Relaxed surfaces of Ti2B2Ag5 (P-3m1)

Miller indices refer to the conventional cell with roughly a = 3.0 Å, c = 17.1 Å. A slab's termination, or an adsorbate's site, needn't be the most stable one. Unless it was free, the lattice is the bulk crystal's, which may come from another functional.

A (0001) slab (5 Ag, 2 B and 2 Ti atoms), relaxed in r2SCAN with the first 5 atoms held:
9
Lattice="2.9847 0 0 -1.4924 2.5849 0 0 0 29.4232" pbc="T T F"
Ag 1.492 0.862 11.995
Ti 0 0 14.305
B 1.492 0.862 15.875
B 0 1.723 15.857
Ti 0 0 17.427
Ag 0 0 7.361
Ag 0 1.723 9.657
Ag 0 1.723 19.723
Ag 1.492 0.862 22.034

A (0001) slab (5 Ag, 2 B and 2 Ti atoms), relaxed in r2SCAN with the first 3 atoms held:
9
Lattice="2.9847 0 0 -1.4924 2.5849 0 0 0 29.3948" pbc="T T F"
Ag 0 1.723 11.967
Ag 1.492 0.862 14.304
Ti 0 0 16.613
Ag 1.492 0.862 7.356
Ag 0 0 9.653
B 1.492 0.862 18.178
B 0 1.723 18.16
Ti 0 0 19.73
Ag 0 1.723 21.986
